Relaxed structures: P4/mbm Ta3B2(100) on P42/mnm SnO2(100)

3 cells of Ta3B2(100) on 4 of SnO2(100), with [010] along [001]; the film is strained by +3.9% and −3.4% in the plane and +0.1% along its normal. The learned potential PET-MAD placed the film on the substrate, for up to three pairs of terminations. DFT then relaxed up to 6 Å on each side of the interface, with the rest of the substrate held and the rest of the film rigid, and the same atoms of each slab alone.

The interface (24 B, 64 O, 32 Sn and 36 Ta atoms), relaxed in r2SCAN+rVV10:
156
Lattice="6.4097 0 0 0 9.5039 0 0 0 44.8" pbc="T T F"
O 3.204 1.725 6.668
O 6.409 1.725 6.668
O 3.204 6.477 6.668
O 6.409 6.477 6.668
Sn 1.601 2.321 7.703
Sn 4.806 2.321 7.703
Sn 1.601 7.073 7.703
Sn 4.806 7.073 7.703
O 0 3.425 8.562
O 3.205 3.425 8.562
O 0 8.177 8.562
O 3.205 8.177 8.562
O 1.601 0.973 9.22
O 4.806 0.973 9.22
O 1.601 5.725 9.22
O 4.806 5.725 9.22
Sn 3.203 0.005 10.104
Sn 6.408 0.005 10.104
Sn 3.203 4.757 10.104
Sn 6.408 4.757 10.104
O 1.601 3.822 11.012
O 4.806 3.822 11.012
O 1.601 8.574 11.012
O 4.806 8.574 11.012
O 0 1.451 11.563
O 3.205 1.451 11.563
O 0 6.203 11.563
O 3.205 6.203 11.563
Sn 1.602 2.376 12.476
Sn 4.807 2.376 12.476
Sn 1.602 7.128 12.476
Sn 4.807 7.128 12.476
O 0 3.3 13.4
O 3.205 3.3 13.4
O 0 8.052 13.4
O 3.205 8.052 13.4
O 1.602 0.923 13.929
O 4.807 0.923 13.929
O 1.602 5.676 13.929
O 4.807 5.676 13.929
Sn 0 0 14.852
Sn 3.205 0 14.852
Sn 0 4.752 14.852
Sn 3.205 4.752 14.852
O 1.602 3.828 15.776
O 4.807 3.828 15.776
O 1.602 8.58 15.776
O 4.807 8.58 15.776
O 0 1.452 16.305
O 3.205 1.452 16.305
O 0 6.204 16.305
O 3.205 6.204 16.305
Sn 1.602 2.376 17.228
Sn 4.807 2.376 17.228
Sn 1.602 7.128 17.228
Sn 4.807 7.128 17.228
O 0 3.3 18.152
O 3.205 3.3 18.152
O 0 8.052 18.152
O 3.205 8.052 18.152
O 1.602 0.923 18.681
O 4.807 0.923 18.681
O 1.602 5.676 18.681
O 4.807 5.676 18.681
Sn 0 0 19.604
Sn 3.205 0 19.604
Sn 0 4.752 19.604
Sn 3.205 4.752 19.604
O 1.591 3.827 20.517
O 4.823 3.835 20.512
O 1.599 8.593 20.544
O 4.812 8.593 20.546
O 0.005 1.484 21.014
O 0.011 6.23 21.04
O 3.214 1.448 21.056
O 3.199 6.194 21.065
Sn 4.829 2.386 21.943
Sn 1.602 2.371 21.959
Sn 1.6 7.135 21.994
Sn 4.809 7.121 21.978
O 3.221 3.399 22.739
O 3.21 8.005 22.941
O 0.017 3.235 22.991
O 6.395 7.983 23.008
O 1.548 0.783 23.293
O 4.831 0.916 23.384
O 1.576 5.632 23.441
O 4.872 5.617 23.382
Sn 3.187 0.15 24.318
Sn 3.227 4.741 24.268
Sn 6.389 0.013 24.43
Sn 0.003 4.751 24.462
O 2.871 2.298 25.01
O 2.161 7.062 26.171
O 4.769 7.067 26.24
O 5.418 2.314 26.487
Ta 3.345 2.33 26.768
Ta 3.507 5.486 27.008
Ta 3.504 8.652 26.986
B 1.847 7.072 27.524
B 1.932 0.709 27.55
B 1.929 3.937 27.554
Ta 5.801 0.812 27.785
Ta 5.811 3.829 27.779
Ta 5.79 7.075 27.91
B 3.312 0.735 28.728
B 3.307 3.908 28.738
B 3.233 7.074 28.781
Ta 1.399 2.321 29.098
Ta 1.407 5.474 29.148
Ta 1.409 8.675 29.142
Ta 4.676 2.321 29.982
Ta 4.662 5.478 29.952
Ta 4.662 8.669 29.951
B 0.034 0.741 30.379
B 0.033 3.902 30.378
B 0.033 7.075 30.389
Ta 2.579 0.745 31.097
Ta 2.579 3.898 31.099
Ta 2.581 7.074 31.091
B 5.083 0.737 31.744
B 5.083 3.906 31.744
B 5.078 7.074 31.737
Ta 0.5 2.322 32.177
Ta 0.5 5.49 32.177
Ta 0.5 8.658 32.177
Ta 3.706 2.321 33.074
Ta 3.706 5.489 33.074
Ta 3.706 8.657 33.074
B 1.882 0.737 33.496
B 1.882 3.905 33.496
B 1.882 7.073 33.496
Ta 5.783 0.738 34.151
Ta 5.783 3.905 34.151
Ta 5.783 7.073 34.151
B 3.249 0.738 34.849
B 3.249 3.906 34.849
B 3.249 7.074 34.849
Ta 1.452 2.321 35.27
Ta 1.452 5.489 35.27
Ta 1.452 8.657 35.27
Ta 4.629 2.321 36.121
Ta 4.629 5.489 36.121
Ta 4.629 8.657 36.121
B 0.139 0.737 36.499
B 0.139 3.905 36.499
B 0.139 7.073 36.499
Ta 2.575 0.734 37.381
Ta 2.575 3.902 37.381
Ta 2.575 7.07 37.381
B 5.21 0.737 37.702
B 5.21 3.905 37.702
B 5.21 7.073 37.702
Ta 0.338 2.32 38.18
Ta 0.338 5.488 38.18
Ta 0.338 8.656 38.18

The strained slab of P4/mbm Ta3B2(100) alone (24 B and 36 Ta atoms), relaxed in r2SCAN+rVV10:
60
Lattice="6.4097 0 0 0 9.5039 0 0 0 25.6" pbc="T T F"
Ta 3.604 2.34 7.229
Ta 3.604 5.508 7.229
Ta 3.604 8.676 7.229
B 2.068 0.756 7.691
B 2.068 3.924 7.691
B 2.067 7.092 7.691
Ta 5.84 0.756 8.036
Ta 5.84 3.924 8.036
Ta 5.84 7.092 8.036
B 3.381 0.756 8.928
B 3.381 3.924 8.928
B 3.381 7.092 8.928
Ta 1.436 2.34 9.283
Ta 1.436 5.508 9.283
Ta 1.436 8.676 9.283
Ta 4.701 2.34 10.144
Ta 4.701 5.508 10.144
Ta 4.701 8.676 10.144
B 0.065 0.756 10.559
B 0.065 3.924 10.559
B 0.065 7.092 10.559
Ta 2.602 0.756 11.259
Ta 2.602 3.924 11.259
Ta 2.602 7.092 11.259
B 5.114 0.756 11.927
B 5.114 3.924 11.927
B 5.114 7.092 11.927
Ta 0.533 2.34 12.353
Ta 0.533 5.508 12.353
Ta 0.533 8.676 12.353
Ta 3.739 2.339 13.25
Ta 3.739 5.507 13.25
Ta 3.739 8.675 13.25
B 1.915 0.755 13.672
B 1.915 3.923 13.672
B 1.915 7.091 13.672
Ta 5.816 0.756 14.327
Ta 5.816 3.923 14.327
Ta 5.816 7.091 14.327
B 3.282 0.756 15.026
B 3.282 3.924 15.026
B 3.282 7.092 15.026
Ta 1.485 2.339 15.446
Ta 1.485 5.507 15.446
Ta 1.485 8.675 15.446
Ta 4.662 2.339 16.298
Ta 4.662 5.507 16.298
Ta 4.662 8.675 16.298
B 0.172 0.755 16.676
B 0.172 3.923 16.676
B 0.172 7.091 16.676
Ta 2.609 0.752 17.557
Ta 2.609 3.92 17.557
Ta 2.609 7.088 17.557
B 5.243 0.755 17.878
B 5.243 3.923 17.878
B 5.243 7.091 17.878
Ta 0.371 2.338 18.356
Ta 0.371 5.506 18.356
Ta 0.371 8.674 18.356

The interface (24 B, 64 O, 32 Sn and 36 Ta atoms), relaxed in r2SCAN+rVV10:
156
Lattice="6.4097 0 0 0 9.5039 0 0 0 46.08" pbc="T T F"
O 3.204 1.725 7.04
O 6.409 1.725 7.04
O 3.204 6.477 7.04
O 6.409 6.477 7.04
Sn 1.601 2.321 8.074
Sn 4.806 2.321 8.074
Sn 1.601 7.073 8.074
Sn 4.806 7.073 8.074
O 0 3.425 8.933
O 3.205 3.425 8.933
O 0 8.177 8.933
O 3.205 8.177 8.933
O 1.601 0.973 9.591
O 4.806 0.973 9.591
O 1.601 5.725 9.591
O 4.806 5.725 9.591
Sn 3.203 0.005 10.476
Sn 6.408 0.005 10.476
Sn 3.203 4.757 10.476
Sn 6.408 4.757 10.476
O 1.601 3.822 11.384
O 4.806 3.822 11.384
O 1.601 8.574 11.384
O 4.806 8.574 11.384
O 0 1.451 11.935
O 3.205 1.451 11.935
O 0 6.203 11.935
O 3.205 6.203 11.935
Sn 1.602 2.376 12.848
Sn 4.807 2.376 12.848
Sn 1.602 7.128 12.848
Sn 4.807 7.128 12.848
O 0 3.3 13.771
O 3.205 3.3 13.771
O 0 8.052 13.771
O 3.205 8.052 13.771
O 1.602 0.923 14.3
O 4.807 0.923 14.3
O 1.602 5.676 14.3
O 4.807 5.676 14.3
Sn 0 0 15.224
Sn 3.205 0 15.224
Sn 0 4.752 15.224
Sn 3.205 4.752 15.224
O 1.602 3.828 16.147
O 4.807 3.828 16.147
O 1.602 8.58 16.147
O 4.807 8.58 16.147
O 0 1.452 16.676
O 3.205 1.452 16.676
O 0 6.204 16.676
O 3.205 6.204 16.676
Sn 1.602 2.376 17.6
Sn 4.807 2.376 17.6
Sn 1.602 7.128 17.6
Sn 4.807 7.128 17.6
O 0 3.3 18.523
O 3.205 3.3 18.523
O 0 8.052 18.523
O 3.205 8.052 18.523
O 1.602 0.923 19.052
O 4.807 0.923 19.052
O 1.602 5.676 19.052
O 4.807 5.676 19.052
Sn 0 0 19.976
Sn 3.205 0 19.976
Sn 0 4.752 19.976
Sn 3.205 4.752 19.976
O 1.6 3.836 20.896
O 4.806 3.847 20.901
O 1.6 8.584 20.907
O 4.804 8.59 20.914
O 3.207 1.469 21.408
O 6.393 1.474 21.392
O 3.192 6.203 21.432
O 6.406 6.21 21.418
Sn 1.591 2.383 22.325
Sn 4.805 2.384 22.323
Sn 4.799 7.116 22.348
Sn 1.589 7.128 22.361
O 3.204 3.293 23.27
O 6.401 3.256 23.299
O 3.202 8.03 23.314
O 6.386 8.008 23.323
O 1.558 0.81 23.622
O 4.778 0.968 23.837
O 1.567 5.627 23.789
O 4.799 5.676 23.819
Sn 3.134 0.108 24.681
Sn 3.182 4.766 24.716
Sn 6.409 0.024 24.775
Sn 6.388 4.712 24.817
O 2.049 2.455 25.768
O 2.589 7.054 26.226
O 4.757 2.348 27.376
Ta 2.799 2.423 27.392
O 4.811 8.729 27.424
Ta 2.872 8.514 27.458
Ta 2.855 5.651 27.571
B 0.681 5.55 28.629
Ta 5.283 0.804 28.708
B 0.794 2.369 28.747
Ta 5.252 3.934 28.743
B 0.82 8.721 28.71
Ta 5.269 7.149 28.773
Ta 2.119 0.796 29.705
Ta 2.088 3.969 29.743
Ta 2.098 7.125 29.776
B 3.934 5.542 30.037
B 3.917 2.386 30.174
B 3.914 8.72 30.163
Ta 6.349 2.388 30.831
Ta 6.37 5.539 30.846
Ta 6.358 8.723 30.823
B 2.512 2.38 31.514
B 2.481 5.543 31.532
B 2.51 8.723 31.524
Ta 4.32 0.796 31.939
Ta 4.303 3.974 31.925
Ta 4.312 7.12 31.922
Ta 1.119 0.797 32.808
Ta 1.116 3.965 32.817
Ta 1.111 7.133 32.818
B 5.704 2.381 33.244
B 5.704 5.549 33.244
B 5.704 8.717 33.244
Ta 3.184 2.382 33.922
Ta 3.184 5.55 33.922
Ta 3.184 8.718 33.922
B 0.669 2.383 34.581
B 0.669 5.551 34.581
B 0.669 8.719 34.581
Ta 5.236 0.798 35.019
Ta 5.236 3.966 35.019
Ta 5.236 7.134 35.019
Ta 2.058 0.797 35.9
Ta 2.058 3.965 35.9
Ta 2.058 7.133 35.9
B 3.867 2.381 36.381
B 3.867 5.549 36.381
B 3.867 8.717 36.381
Ta 6.394 2.382 36.954
Ta 6.394 5.55 36.954
Ta 6.394 8.718 36.954
B 2.443 2.379 37.675
B 2.443 5.547 37.675
B 2.443 8.715 37.675
Ta 4.295 0.798 38.172
Ta 4.295 3.966 38.172
Ta 4.295 7.134 38.172
Ta 1.017 0.797 38.926
Ta 1.017 3.965 38.926
Ta 1.017 7.133 38.926
B 5.759 2.381 39.125
B 5.759 5.549 39.125
B 5.759 8.717 39.125

The strained slab of P4/mbm Ta3B2(100) alone (24 B and 36 Ta atoms), relaxed in r2SCAN+rVV10:
60
Lattice="6.4097 0 0 0 9.5039 0 0 0 25.6" pbc="T T F"
Ta 3.02 2.405 7.105
Ta 3.02 5.573 7.105
Ta 3.02 8.741 7.105
B 0.735 2.405 7.933
B 0.735 5.573 7.933
B 0.735 8.741 7.933
Ta 5.244 0.821 8.142
Ta 5.244 3.989 8.142
Ta 5.244 7.157 8.142
Ta 2.059 0.821 9.099
Ta 2.059 3.989 9.099
Ta 2.059 7.157 9.099
B 3.882 2.405 9.411
B 3.882 5.573 9.411
B 3.882 8.741 9.411
Ta 6.329 2.405 10.164
Ta 6.329 5.574 10.164
Ta 6.329 8.742 10.164
B 2.45 2.405 10.883
B 2.45 5.574 10.883
B 2.45 8.741 10.883
Ta 4.274 0.821 11.257
Ta 4.274 3.989 11.257
Ta 4.274 7.157 11.257
Ta 1.075 0.822 12.159
Ta 1.075 3.99 12.159
Ta 1.075 7.157 12.159
B 5.667 2.405 12.583
B 5.667 5.573 12.583
B 5.667 8.741 12.583
Ta 3.147 2.406 13.261
Ta 3.147 5.574 13.261
Ta 3.147 8.742 13.261
B 0.632 2.407 13.92
B 0.632 5.575 13.92
B 0.632 8.743 13.92
Ta 5.199 0.822 14.358
Ta 5.199 3.99 14.358
Ta 5.199 7.158 14.358
Ta 2.022 0.821 15.239
Ta 2.022 3.989 15.239
Ta 2.022 7.157 15.239
B 3.831 2.405 15.72
B 3.831 5.573 15.72
B 3.831 8.741 15.72
Ta 6.357 2.405 16.294
Ta 6.357 5.574 16.294
Ta 6.357 8.742 16.294
B 2.407 2.403 17.014
B 2.407 5.571 17.014
B 2.407 8.739 17.014
Ta 4.258 0.822 17.512
Ta 4.258 3.99 17.512
Ta 4.258 7.158 17.512
Ta 0.98 0.821 18.265
Ta 0.98 3.989 18.265
Ta 0.98 7.157 18.265
B 5.722 2.405 18.464
B 5.722 5.573 18.464
B 5.722 8.741 18.464

The interface (24 B, 64 O, 32 Sn and 36 Ta atoms), relaxed in r2SCAN+rVV10:
156
Lattice="6.4097 0 0 0 9.5039 0 0 0 44.8" pbc="T T F"
O 3.204 1.725 6.783
O 6.409 1.725 6.783
O 3.204 6.477 6.783
O 6.409 6.477 6.783
Sn 1.601 2.321 7.818
Sn 4.806 2.321 7.818
Sn 1.601 7.073 7.818
Sn 4.806 7.073 7.818
O 0 3.425 8.677
O 3.205 3.425 8.677
O 0 8.177 8.677
O 3.205 8.177 8.677
O 1.601 0.973 9.335
O 4.806 0.973 9.335
O 1.601 5.725 9.335
O 4.806 5.725 9.335
Sn 3.203 0.005 10.219
Sn 6.408 0.005 10.219
Sn 3.203 4.757 10.219
Sn 6.408 4.757 10.219
O 1.601 3.822 11.127
O 4.806 3.822 11.127
O 1.601 8.574 11.127
O 4.806 8.574 11.127
O 0 1.451 11.678
O 3.205 1.451 11.678
O 0 6.203 11.678
O 3.205 6.203 11.678
Sn 1.602 2.376 12.591
Sn 4.807 2.376 12.591
Sn 1.602 7.128 12.591
Sn 4.807 7.128 12.591
O 0 3.3 13.515
O 3.205 3.3 13.515
O 0 8.052 13.515
O 3.205 8.052 13.515
O 1.602 0.923 14.044
O 4.807 0.923 14.044
O 1.602 5.676 14.044
O 4.807 5.676 14.044
Sn 0 0 14.967
Sn 3.205 0 14.967
Sn 0 4.752 14.967
Sn 3.205 4.752 14.967
O 1.602 3.828 15.891
O 4.807 3.828 15.891
O 1.602 8.58 15.891
O 4.807 8.58 15.891
O 0 1.452 16.42
O 3.205 1.452 16.42
O 0 6.204 16.42
O 3.205 6.204 16.42
Sn 1.602 2.376 17.343
Sn 4.807 2.376 17.343
Sn 1.602 7.128 17.343
Sn 4.807 7.128 17.343
O 0 3.3 18.267
O 3.205 3.3 18.267
O 0 8.052 18.267
O 3.205 8.052 18.267
O 1.602 0.923 18.796
O 4.807 0.923 18.796
O 1.602 5.676 18.796
O 4.807 5.676 18.796
Sn 0 0 19.719
Sn 3.205 0 19.719
Sn 0 4.752 19.719
Sn 3.205 4.752 19.719
O 1.598 3.837 20.679
O 4.812 3.829 20.659
O 1.595 8.623 20.678
O 4.814 8.617 20.666
O 3.21 1.467 21.15
O 0.021 6.249 21.146
O 3.179 6.266 21.081
O 6.409 1.445 21.19
Sn 1.612 2.34 22.097
Sn 4.799 2.367 22.095
Sn 1.621 7.13 22.087
Sn 4.783 7.141 22.057
O 0.017 3.19 23.128
O 3.186 3.213 23.088
O 0.001 7.941 23.143
O 3.199 7.991 23.068
O 4.743 5.478 23.185
O 1.645 0.828 23.54
O 4.786 0.885 23.533
O 1.637 5.565 23.513
Sn 6.319 4.871 24.311
Sn 6.407 0.054 24.416
Sn 3.254 4.733 24.489
Sn 3.205 9.484 24.671
O 4.65 6.901 25.517
O 3.306 1.864 25.799
O 1.589 3.687 26.076
O 1.681 6.756 26.111
B 0.425 0.386 26.592
B 0.333 3.578 26.652
B 0.502 6.674 26.747
Ta 4.946 5.238 26.794
Ta 4.887 8.25 26.835
Ta 4.931 1.963 26.87
Ta 2.05 1.999 27.546
Ta 2.022 5.135 27.705
Ta 1.965 8.358 27.679
B 3.707 0.394 28.236
B 3.784 3.577 28.219
B 3.705 6.731 28.276
Ta 6.215 0.401 28.827
Ta 6.213 3.576 28.829
Ta 6.186 6.74 28.825
B 2.341 0.419 29.494
B 2.354 3.548 29.483
B 2.344 6.761 29.497
Ta 4.159 1.985 29.949
Ta 4.143 5.15 29.959
Ta 4.149 8.335 29.957
Ta 0.972 1.99 30.798
Ta 0.982 5.153 30.787
Ta 0.967 8.33 30.793
B 5.547 0.408 31.245
B 5.554 3.57 31.247
B 5.553 6.744 31.252
Ta 3.029 0.406 31.929
Ta 3.029 3.574 31.929
Ta 3.029 6.742 31.929
B 0.507 0.41 32.608
B 0.507 3.578 32.608
B 0.507 6.746 32.608
Ta 5.096 1.99 33.016
Ta 5.096 5.158 33.016
Ta 5.096 8.326 33.016
Ta 1.887 1.991 33.918
Ta 1.887 5.159 33.918
Ta 1.887 8.327 33.918
B 3.704 0.406 34.306
B 3.704 3.574 34.306
B 3.704 6.742 34.306
Ta 6.25 0.406 35.017
Ta 6.25 3.574 35.017
Ta 6.25 6.742 35.017
B 2.291 0.405 35.743
B 2.291 3.573 35.743
B 2.291 6.74 35.743
Ta 4.102 1.989 36.071
Ta 4.102 5.157 36.071
Ta 4.102 8.325 36.071
Ta 0.932 1.989 37.016
Ta 0.932 5.157 37.016
Ta 0.932 8.325 37.016
B 5.447 0.406 37.22
B 5.447 3.574 37.22
B 5.447 6.742 37.22
Ta 3.178 0.407 38.05
Ta 3.178 3.575 38.05
Ta 3.178 6.743 38.05

The strained slab of P4/mbm Ta3B2(100) alone (24 B and 36 Ta atoms), relaxed in r2SCAN+rVV10:
60
Lattice="6.4097 0 0 0 9.5039 0 0 0 25.6" pbc="T T F"
B 0.501 0.443 7.092
B 0.501 3.611 7.092
B 0.501 6.779 7.092
Ta 5.255 2.027 7.307
Ta 5.255 5.195 7.307
Ta 5.255 8.363 7.307
Ta 1.929 2.027 8.071
Ta 1.929 5.195 8.071
Ta 1.929 8.363 8.071
B 3.792 0.443 8.546
B 3.792 3.611 8.546
B 3.792 6.779 8.546
Ta 6.229 0.443 9.289
Ta 6.229 3.611 9.289
Ta 6.229 6.779 9.289
B 2.354 0.443 9.862
B 2.354 3.611 9.862
B 2.354 6.779 9.862
Ta 4.137 2.027 10.345
Ta 4.137 5.195 10.345
Ta 4.137 8.363 10.345
Ta 0.985 2.027 11.224
Ta 0.985 5.195 11.224
Ta 0.985 8.363 11.224
B 5.545 0.443 11.668
B 5.545 3.611 11.668
B 5.545 6.779 11.668
Ta 3.032 0.442 12.341
Ta 3.032 3.61 12.341
Ta 3.032 6.778 12.341
B 0.51 0.446 13.019
B 0.51 3.614 13.019
B 0.51 6.782 13.019
Ta 5.099 2.027 13.428
Ta 5.099 5.195 13.428
Ta 5.099 8.363 13.428
Ta 1.89 2.027 14.33
Ta 1.89 5.195 14.33
Ta 1.89 8.363 14.33
B 3.707 0.442 14.718
B 3.707 3.61 14.718
B 3.707 6.778 14.718
Ta 6.253 0.442 15.429
Ta 6.253 3.61 15.429
Ta 6.253 6.778 15.429
B 2.295 0.441 16.154
B 2.295 3.609 16.154
B 2.295 6.777 16.154
Ta 4.105 2.025 16.482
Ta 4.105 5.193 16.482
Ta 4.105 8.361 16.482
Ta 0.935 2.025 17.427
Ta 0.935 5.193 17.427
Ta 0.935 8.361 17.427
B 5.451 0.442 17.632
B 5.451 3.61 17.632
B 5.451 6.778 17.632
Ta 3.181 0.443 18.461
Ta 3.181 3.611 18.461
Ta 3.181 6.779 18.461
